Relaxed structures: amorphous Si62N28H10 at 2.583 g/cm³

A learned potential made each cell by melting and quenching, and DFT then relaxed it at 0 K.

A cell of the glass, at a fixed density (H11N31Si68), relaxed in r2SCAN+rVV10:
110
Lattice="11.4827 0 0 0 11.4827 0 0 0 11.4827" pbc="T T T"
Si 3.631 6.036 0.052
H 1.065 5 0.157
N 9.943 5.088 0.212
Si 5.287 9.118 0.347
H 5.762 10.539 0.31
Si 0.432 2.105 0.429
N 8.748 2.494 0.559
Si 5.945 1.458 0.88
H 2.512 6.535 0.904
Si 11.445 5.496 1.016
Si 11.103 7.766 1.037
N 7.834 6.631 1.063
Si 1.348 9.265 1.222
N 8.313 9.348 1.315
Si 3.681 0.974 1.496
Si 7.059 8.176 1.481
Si 2.469 2.958 1.843
Si 5.083 5.653 1.878
Si 7.966 3.116 2.006
Si 3.553 9.008 1.972
Si 7.398 5.364 2.213
N 6.518 2.182 2.353
Si 9.669 9.016 2.405
Si 11.185 1.252 2.573
Si 11.397 10.487 2.704
H 8.258 0.044 3
N 6.424 8.256 3.098
H 8.842 2.986 3.189
Si 3.743 4.384 3.184
Si 4.829 7.507 3.217
Si 3.213 10.939 3.219
Si 11.298 5.081 3.275
Si 1.465 2.154 3.755
N 9.024 8.297 3.821
Si 5.813 2.097 3.938
N 8.065 5.674 3.885
Si 9.599 6.615 3.998
Si 10.806 2.972 4.183
N 4.951 3.613 4.289
Si 1.878 5.529 4.308
Si 7.439 8.713 4.369
Si 8.087 0.2 4.46
Si 1.358 10.06 4.466
N 7.276 1.709 4.84
Si 4.183 0.637 4.936
H 4.537 9.188 5.026
N 7.149 10.291 5.031
Si 1.852 7.787 5.092
H 9.395 0.205 5.154
Si 7.286 5.706 5.435
Si 4.149 7.792 5.427
N 10.274 6.69 5.583
N 7.239 7.563 5.738
Si 2.4 1.938 5.818
Si 5.38 4.348 5.787
Si 11.248 8.072 6.219
H 8.117 7.706 6.27
N 4.568 11.017 6.262
Si 2.436 4.397 6.363
Si 7.27 1.999 6.508
Si 10.274 3.189 6.529
Si 6.228 10.618 6.487
Si 1.227 11.4 6.519
N 4.047 5.134 6.58
Si 9.951 5.569 6.84
N 5.951 3.107 6.867
N 8.224 5.39 6.86
Si 5.921 7.736 6.941
H 8.602 9.552 7.091
N 8.759 2.552 7.171
N 6.98 0.462 7.262
H 9.856 0.558 7.424
Si 3.262 10.773 7.452
N 6.2 9.278 7.592
N 6.103 6.381 8.005
Si 10.859 11.224 8.145
Si 4.47 5.784 8.187
Si 0.777 7.277 8.21
Si 9.379 9.273 8.315
Si 1.43 5.062 8.411
Si 7.543 5.489 8.456
Si 0.013 3.192 8.573
Si 5.702 3.234 8.618
Si 10.029 7.064 8.716
Si 2.305 8.937 8.844
Si 8.534 2.746 8.893
Si 6.613 0.502 8.96
Si 3.718 0.951 9.037
N 5.303 1.644 9.135
N 7.238 3.9 9.119
N 4.544 4.344 9.133
Si 6.45 9.643 9.265
N 8.607 6.3 9.548
N 7.975 1.299 9.649
N 10.026 3.234 9.559
Si 3.957 7.595 9.722
N 8.111 9.372 9.685
Si 1.896 2.299 9.821
Si 3.041 4.316 10.029
N 5.29 8.69 10.133
Si 11.015 0.207 10.539
Si 1.303 10.15 10.598
Si 2.808 0.33 10.99
N 9.954 7.986 11.144
Si 8.976 6.461 11.224
Si 8.961 9.5 11.19
Si 8.212 0.966 11.337
Si 10.049 3.412 11.289
N 9.496 11.168 11.293
H 5.753 2.622 11.436

A cell of the glass, at a fixed density (H11N31Si69), relaxed in r2SCAN+rVV10:
111
Lattice="11.5282 0 0 0 11.5282 0 0 0 11.5282" pbc="T T T"
Si 7.649 10.786 0.014
N 6.242 3.414 0.431
Si 10.281 6.481 0.438
Si 6.124 7.316 0.509
Si 5.69 9.663 0.746
N 9.031 2.415 0.846
Si 2.42 5.049 0.987
Si 2.471 0.533 1.313
Si 9.511 3.997 1.289
Si 3.134 2.807 1.425
Si 9.478 10.171 1.477
Si 8.196 6.549 1.633
Si 4.324 6.388 1.716
Si 9.448 0.996 1.765
N 8.084 4.778 1.884
Si 6.478 4.138 1.979
Si 0.341 5.53 1.976
Si 0.175 9.48 1.993
Si 4.084 10.538 2.134
N 10.915 4.079 2.258
N 11.012 1.3 2.442
H 6.559 9.151 2.467
N 5.435 5.394 2.684
Si 0.722 0.102 2.765
N 8.048 0.77 2.805
Si 3.507 8.316 2.914
N 6.107 2.856 3.038
Si 11.288 2.769 3.274
Si 4.386 2.602 3.398
Si 8.526 10.773 3.507
H 1.18 2.907 3.686
Si 1.295 8.273 3.651
Si 6.887 1.557 3.765
Si 4.873 0.333 3.874
Si 8.02 7.145 3.858
Si 6.893 9.162 3.945
Si 0.746 6.083 4.187
Si 6.062 5.928 4.27
N 10.173 2.812 4.569
Si 4.946 8.02 4.785
N 9.535 11.386 4.792
Si 1.319 0.145 5.054
N 10.814 5.788 5.144
N 7.683 2.074 5.212
Si 4.323 3.989 5.347
N 6.016 4.545 5.349
N 10.6 8.603 5.328
Si 9.336 1.504 5.362
Si 2.615 5.619 5.378
Si 9.704 7.15 5.422
H 1.024 1.523 5.532
Si 3.502 11.144 5.541
Si 10.307 4.185 5.627
H 6.423 10.824 5.6
Si 10.325 10.235 5.799
Si 0.851 8.814 5.905
Si 7.294 3.549 6.04
N 0.472 10.54 6.045
N 8.748 4.492 6.289
Si 3.377 8.883 6.274
N 11.494 3.524 6.703
N 9.852 1.366 7.025
Si 1.474 4.357 7.014
H 6.559 6.4 6.955
N 9 7.184 7.041
H 7.132 9.043 7.047
Si 6.59 10.412 7
H 4.136 6.103 7.167
N 9.424 10.138 7.224
Si 4.045 0.971 7.298
Si 3.459 3.209 7.36
N 6.792 3.048 7.616
H 5.241 10.291 7.604
Si 8.807 5.576 7.696
N 7.362 0.203 7.794
Si 11.114 2.258 7.799
Si 5.42 6.328 7.883
Si 9.061 0.124 7.962
Si 9.285 8.625 8.029
Si 6.213 1.483 8.061
Si 0.687 7.824 8.134
N 0.968 1.5 8.479
Si 0.397 5.599 8.639
N 5.312 7.821 8.647
Si 3.924 8.865 8.61
N 10.169 5.239 8.73
Si 7.127 4.293 8.8
N 10.746 8.343 8.869
Si 2.47 0.779 8.964
N 5.632 5.104 9.082
H 9.563 0.211 9.344
Si 4.137 4.222 9.434
N 10.597 2.669 9.452
H 3.108 1.864 9.842
Si 9.741 4.061 9.921
Si 2.277 7.879 9.913
N 8.074 3.556 10.017
Si 6.167 8.352 10.021
Si 8.275 9.145 10.04
Si 0.424 1.87 10.135
Si 5.648 0.947 10.232
Si 2.231 5.528 10.226
Si 4.707 10.337 10.242
Si 10.443 8.391 10.57
H 1.18 2.905 10.911
Si 1.467 11.4 10.872
N 7.211 0.884 11.079
Si 4.739 2.828 11.267
Si 0.94 9.215 11.33
Si 7.637 2.534 11.351
N 10.054 4.826 11.406

A cell of the glass, at a fixed density (H11N31Si68), relaxed in r2SCAN+rVV10:
110
Lattice="11.4827 0 0 0 11.4827 0 0 0 11.4827" pbc="T T T"
N 0.701 11.161 0.043
Si 6.425 7.255 0.249
Si 7.913 0.848 0.324
N 1.201 5.258 0.474
Si 4.228 10.199 0.457
Si 10.986 0.951 0.6
Si 0.157 9.609 0.621
Si 0.433 6.792 0.736
N 1.354 8.301 0.814
N 2.107 2.666 0.862
Si 0.694 3.638 0.928
Si 4.443 4.886 0.969
Si 6.729 5.067 0.971
Si 8.134 8.634 1.087
Si 7.853 2.999 1.376
Si 3.767 2.732 1.509
H 6.403 2.539 1.638
Si 2.64 9.027 1.741
Si 5.328 8.592 1.819
H 2.134 0.491 1.925
N 10.961 6.717 2.208
N 10.925 9.671 2.215
N 10.965 0.997 2.339
N 11.332 3.814 2.442
Si 6.896 0.168 2.55
Si 9.97 8.186 2.52
Si 3.983 6.077 2.844
N 3.729 7.942 2.754
Si 7.052 9.427 3.04
Si 2.449 10.976 2.961
Si 11.402 5.369 3.228
Si 11.099 10.989 3.285
Si 11.15 2.386 3.362
Si 7.825 2.159 3.537
Si 6.211 5.486 3.456
Si 4.641 0.051 3.672
Si 4.182 2.278 3.701
Si 2.119 5.402 4.035
N 1.149 11.083 4.168
N 9.628 8.181 4.251
H 1.791 8.657 4.344
N 9.787 11.016 4.433
N 0.915 2.268 4.545
N 9.661 2.382 4.464
Si 6.035 3.362 4.509
Si 3.242 8.382 4.527
N 10.317 5.289 4.6
Si 2.37 3.248 4.705
H 8.018 4.259 5.147
H 0.353 7.193 5.13
Si 10.366 6.927 5.22
Si 9.442 4.006 5.341
Si 9.4 9.567 5.292
Si 1.194 0.789 5.446
Si 6.541 8.953 5.408
Si 9.793 0.886 5.53
Si 6.589 6.641 5.474
Si 4.476 10.053 5.538
Si 3.009 6.483 5.847
H 7.979 6.308 5.953
N 7.888 9.858 6.104
N 11.255 0.578 6.389
N 2.519 0.932 6.594
N 8.565 1.055 6.688
N 10.484 9.303 6.663
Si 3.022 2.646 6.827
Si 5.31 3.195 6.772
Si 4.944 5.527 6.765
N 9.717 3.791 7.021
H 1.339 10.132 7.021
Si 11.438 10.577 7.298
Si 7.715 11.108 7.328
Si 10.163 7.725 7.365
Si 3.411 11.188 7.493
Si 8.858 2.397 7.824
Si 1.831 6.326 7.805
Si 6.535 7.777 7.855
N 11.436 6.513 8.056
Si 5.603 0.052 8.189
Si 10.445 4.812 8.274
Si 1.976 4.047 8.414
Si 6.734 2.947 8.666
N 0.273 3.917 8.873
N 8.466 10.789 8.89
N 9.965 1.788 9.008
Si 5.231 6.266 8.997
Si 8.564 7.655 9.009
N 11.259 10.83 8.996
H 11.422 6.719 9.072
N 2.628 10.611 9.053
Si 5.73 9.449 9.164
Si 9.779 0.137 9.551
Si 3.102 7.089 9.622
N 1.35 1.553 9.659
Si 11.359 2.496 9.721
Si 8.842 5.518 9.814
Si 1.216 11.331 9.82
N 2.766 3.864 9.946
Si 3.578 9.366 9.893
Si 6.681 4.763 10.042
Si 6.276 1.176 10.099
Si 7.835 9.562 10.16
Si 2.582 2.278 10.669
Si 2.729 5.255 11.007
H 11.058 7.039 11.041
H 9.539 5.423 11.136
H 10.632 9.069 11.173
N 9.557 0.317 11.296
Si 4.41 1.077 11.446
N 11.132 2.606 11.45

A cell of the glass, at a fixed density (H11N31Si69), relaxed in r2SCAN+rVV10:
111
Lattice="11.5282 0 0 0 11.5282 0 0 0 11.5282" pbc="T T T"
N 1.825 10.025 0.052
N 4.792 10.005 0.085
Si 0.747 1.601 0.293
H 7.627 10.942 0.311
Si 0.518 8.945 0.494
Si 0.471 5.809 0.566
N 5.568 7.138 0.623
Si 6.057 8.834 0.601
Si 3.327 10.001 1.017
H 1.444 0.624 1.113
Si 5.95 1.873 1.243
H 0.28 2.659 1.241
H 8.913 1.447 1.331
N 3.483 5.552 1.395
Si 8.934 7.165 1.727
H 10.512 11.11 1.7
Si 4.325 6.997 1.804
N 3.304 8.437 1.797
Si 9.736 3.834 2.153
N 0.559 9.044 2.211
N 3.295 11.284 2.247
Si 2.007 5.301 2.316
Si 3.941 1.448 2.498
Si 10.743 5.922 2.55
Si 7.904 5.263 2.587
Si 6.194 3.693 2.732
Si 11.219 10.477 2.825
Si 1.987 8.33 2.914
Si 6.358 9.569 2.858
Si 6.673 0.343 3.01
H 4.911 6.846 3.166
Si 2.222 3.135 3.397
N 0.751 0.135 3.527
N 2.049 6.691 3.474
Si 8.3 8.491 3.492
Si 2.343 11.067 3.674
Si 9.88 2.258 3.946
N 2.301 9.437 4.187
Si 0.583 1.637 4.416
Si 9.749 9.938 4.415
Si 8.514 0.394 4.459
Si 5.058 1.078 4.52
H 2.799 0.312 4.839
Si 8.579 5.534 4.848
Si 10.844 6.298 4.862
Si 6.146 3.102 5.044
Si 5.914 8.812 5.143
Si 2.297 6.736 5.23
Si 8.48 3.32 5.446
Si 2.795 3.952 5.545
Si 7.748 7.495 5.613
Si 2.117 9.052 5.843
Si 4.505 6.963 5.871
Si 10.814 8.476 5.875
N 6.127 10.238 6.192
Si 4.888 4.68 6.295
Si 4.603 11.118 6.306
H 2.695 2.676 6.385
Si 0.704 5.176 6.455
N 0.615 9.393 6.588
Si 7.471 11.396 6.564
N 3.381 9.895 6.73
Si 1.179 1.23 6.89
Si 9.106 8.166 7.371
Si 9.351 2.764 7.49
H 7.235 4.887 7.488
N 4.016 7.319 7.53
Si 0.044 10.777 7.521
N 4.639 0.776 7.583
H 9.174 1.297 7.739
Si 0.099 3.133 7.692
Si 9.215 10.464 7.824
N 4.623 4.703 8.031
Si 3.73 8.889 8.124
Si 6.209 1.087 8.235
H 7.38 8.609 8.242
Si 3.186 1.111 8.456
Si 7.63 3.882 8.533
N 6.317 2.736 8.749
Si 0.166 6.176 8.668
Si 4.387 6.221 8.781
N 5.11 9.398 8.986
N 2.406 8.741 9.216
N 0.427 10.685 9.242
Si 4.877 3.541 9.281
Si 9.539 6.911 9.292
Si 6.45 8.386 9.347
N 3.441 2.551 9.421
N 5.868 6.792 9.457
N 9.077 10.871 9.531
N 3.262 11.338 9.63
N 6.276 0.183 9.741
Si 0.252 4.171 9.896
Si 1.803 7.258 9.878
Si 1.959 10.252 9.899
N 3.151 6.189 10.036
Si 4.872 10.723 10.039
Si 8.255 5.205 10.325
Si 10.624 10.885 10.339
Si 7.812 0.092 10.527
Si 2.22 3.08 10.622
N 5.06 4.534 10.75
Si 6.123 5.949 10.944
N 7.311 8.768 10.863
N 10.829 0.886 11.11
Si 9.087 8.356 11.117
Si 9.857 3.883 11.311
Si 3.443 4.967 11.287
Si 9.248 1.675 11.41
N 0.985 7.393 11.435
N 10.496 9.465 11.361

A cell of the glass, at a fixed density (H11N31Si68), relaxed in r2SCAN+rVV10:
110
Lattice="11.4827 0 0 0 11.4827 0 0 0 11.4827" pbc="T T T"
Si 9.948 3.956 0.022
N 5.582 8.421 0.22
Si 2.333 3.375 0.289
Si 0.935 10.874 0.443
N 9.257 2.452 0.664
N 6.744 1.139 0.798
Si 7.481 11.052 0.837
Si 5.011 1.446 0.93
Si 10.851 5.923 0.866
Si 9.315 7.695 0.861
H 2.182 0.001 0.969
H 1.067 3.037 1.006
Si 10.179 1.052 1.067
N 2.103 8.077 1.336
N 9.123 11.187 1.316
Si 4.283 3.69 1.529
Si 7.514 6.592 1.832
N 0.176 10.059 1.783
Si 6.016 8.419 1.858
Si 9.922 9.735 1.862
N 6.731 10.006 1.982
Si 3.392 7.114 2.084
Si 1.118 8.818 2.53
Si 4.23 0.9 2.944
N 4.592 8.164 2.886
Si 11.265 1.476 3.035
H 0.081 7.901 3.036
Si 2.086 1.723 3.222
Si 11.277 5.602 3.196
Si 3.113 3.814 3.517
N 4.54 10.793 3.488
Si 6.299 10.753 3.501
Si 10.327 3.473 3.689
Si 2.072 5.819 3.855
N 2.155 9.084 3.868
Si 6.258 1.569 4.021
Si 7.675 5.592 3.967
Si 9.292 9.068 3.995
Si 3.865 9.329 3.968
Si 7.966 3.27 4.247
Si 9.648 6.798 4.475
H 6.473 6.105 4.667
Si 2.116 0.449 5.206
Si 11.323 0.608 5.244
Si 7.399 9.688 5.225
Si 3.096 2.562 5.407
H 4.799 6.736 5.525
Si 1.455 8.849 5.488
Si 10.83 9.828 5.497
N 5.97 1.067 5.714
N 4.196 9.267 5.707
Si 10.55 2.726 5.876
Si 1.907 6.579 6.226
N 6.763 8.373 6.204
Si 5.093 7.947 6.318
Si 7.38 0.266 6.421
Si 8.399 2.388 6.431
Si 2.97 10.204 6.584
Si 4.712 1.673 6.695
Si 9.895 7.419 6.733
N 10.139 9.179 6.95
Si 2.008 3.104 7.288
Si 7.773 7.699 7.447
Si 11.359 3.998 7.538
N 3.991 0.3 7.65
N 4.761 4.845 7.793
Si 3.022 5.063 7.802
Si 0.094 6.292 7.759
N 4.696 7.575 7.979
N 6.96 11.358 8.067
N 7.111 6.292 8.192
N 2.611 9.526 8.201
Si 5.323 3.27 8.316
H 7.982 8.836 8.37
Si 10.441 9.739 8.547
Si 2.612 1.207 8.6
Si 7.664 3.077 8.562
Si 5.457 6.167 8.622
Si 5.352 11.328 8.733
N 1.136 0.324 8.842
H 9.572 5.848 8.863
Si 3.862 8.69 8.988
Si 1.2 10.085 9.013
N 9.806 11.35 8.982
Si 8.218 5.321 9.13
Si 8.104 0.111 9.371
N 5.061 9.826 9.43
H 9.896 8.735 9.49
Si 11.145 0.921 9.622
Si 11.24 3.286 9.675
H 5.411 0.855 9.793
N 7.942 1.796 9.783
H 6.989 8.057 9.758
N 4.654 3.148 9.919
Si 1.816 4.667 9.936
Si 0.476 6.469 10.264
N 3.325 7.831 10.349
N 5.233 5.875 10.366
Si 6.357 9.205 10.381
Si 3.64 1.87 10.583
N 1.342 9.736 10.705
N 7.454 10.518 10.661
H 8.871 7.836 10.925
Si 5.294 4.274 11.06
Si 1.831 8.145 11.11
N 11.312 0.557 11.323
Si 7.682 2.306 11.425
N 6.903 3.805 11.422
Si 7.945 5.199 11.401
Si 4.511 7.1 11.362

A cell of the glass, at a fixed density (H11N29Si66), relaxed in r2SCAN+rVV10:
106
Lattice="11.3442 0 0 0 11.3442 0 0 0 11.3442" pbc="T T T"
N 0.736 8.971 0.016
N 10.281 11.313 0.021
Si 3.215 1.095 0.116
N 7.444 10.903 0.12
Si 6.427 0.953 0.345
Si 0.575 5.484 0.282
Si 4.902 4.169 0.592
Si 10.708 8.064 0.598
H 5.296 9.465 0.583
Si 9.579 3.279 0.69
Si 6.763 9.421 0.673
Si 1.52 10.221 0.874
H 3.104 7.299 1.222
N 11.338 6.752 1.464
N 9.681 9.049 1.572
N 3.078 9.954 1.554
Si 10.238 10.706 1.655
N 3.268 1.386 1.823
N 6.711 1.667 1.907
Si 6.358 5.54 1.932
H 0.341 1.528 2.032
Si 1.469 4.315 2.024
Si 3.399 3.1 2.081
Si 8.579 4.84 2.102
Si 3.161 8.371 2.241
Si 8.189 2.549 2.337
N 7.088 9.149 2.343
N 0.499 10.581 2.251
Si 11.118 2.846 2.426
H 9.335 0.146 2.504
Si 3.544 11.248 2.631
Si 8.612 8.608 2.883
Si 0.667 7.001 3.037
N 4.591 8.231 3.145
N 5.176 11.032 3.062
N 1.658 5.61 3.21
N 1.736 8.326 3.216
Si 6.202 1.01 3.425
Si 5.751 9.448 3.371
Si 9.195 6.457 3.652
Si 1.235 9.934 3.698
Si 5.081 6.678 3.829
N 2.605 10.936 4.023
N 10.722 7.283 4.174
N 7.55 0.452 4.403
Si 3.444 3.481 4.384
Si 2.923 5.669 4.411
N 9.032 9.446 4.372
Si 8.59 1.86 4.587
Si 10.927 2.476 4.721
Si 5.458 2.63 4.91
N 6.322 9.366 4.971
Si 10.365 8.698 5.181
N 0.381 9.763 5.201
Si 7.75 10.295 5.191
H 3.29 8.807 5.408
Si 1.809 2.313 5.539
Si 2.844 0.276 5.609
Si 8.649 5.381 5.688
Si 6.272 7.788 5.725
Si 7.33 3.505 5.936
Si 10.467 4.046 6.393
Si 1.874 6.522 6.364
Si 4.909 1.052 6.514
Si 1.297 10.29 6.659
Si 2.854 8.549 6.818
N 9.702 8.467 6.798
Si 8.334 7.308 6.905
N 7.922 10.543 6.897
Si 0.067 5.805 7.569
Si 4.914 7.837 7.615
Si 9.353 9.972 7.708
Si 6.665 0.134 7.757
Si 1.934 2.829 7.828
Si 11.177 0.086 8.095
Si 10.935 2.474 8.13
Si 6.568 4.182 8.097
Si 2.454 5.064 8.141
Si 4.739 5.616 8.261
Si 3.963 1.82 8.519
H 8.711 2.606 8.593
N 8.05 7.131 8.591
H 5.644 8.581 8.669
H 0.283 8.56 8.759
Si 7.936 1.485 9.191
Si 7.89 5.559 9.411
H 2.394 9.465 9.449
N 8.88 9.724 9.352
H 4.142 9.911 9.508
Si 4.833 11.212 9.473
Si 1.341 8.497 9.798
Si 5.592 3.06 9.897
Si 8.528 8.165 9.87
Si 10.261 5.797 9.968
Si 2.137 6.326 10.101
Si 0.26 0.68 10.425
N 6.898 2.049 10.447
Si 0.016 3.018 10.377
Si 8.832 11.086 10.43
Si 4.398 6.012 10.547
N 9.921 7.42 10.549
H 2.962 2.396 10.8
N 7.278 8.151 11.023
N 1.776 0.176 11.134
N 4.823 0.475 11.16
Si 6.547 6.596 11.226
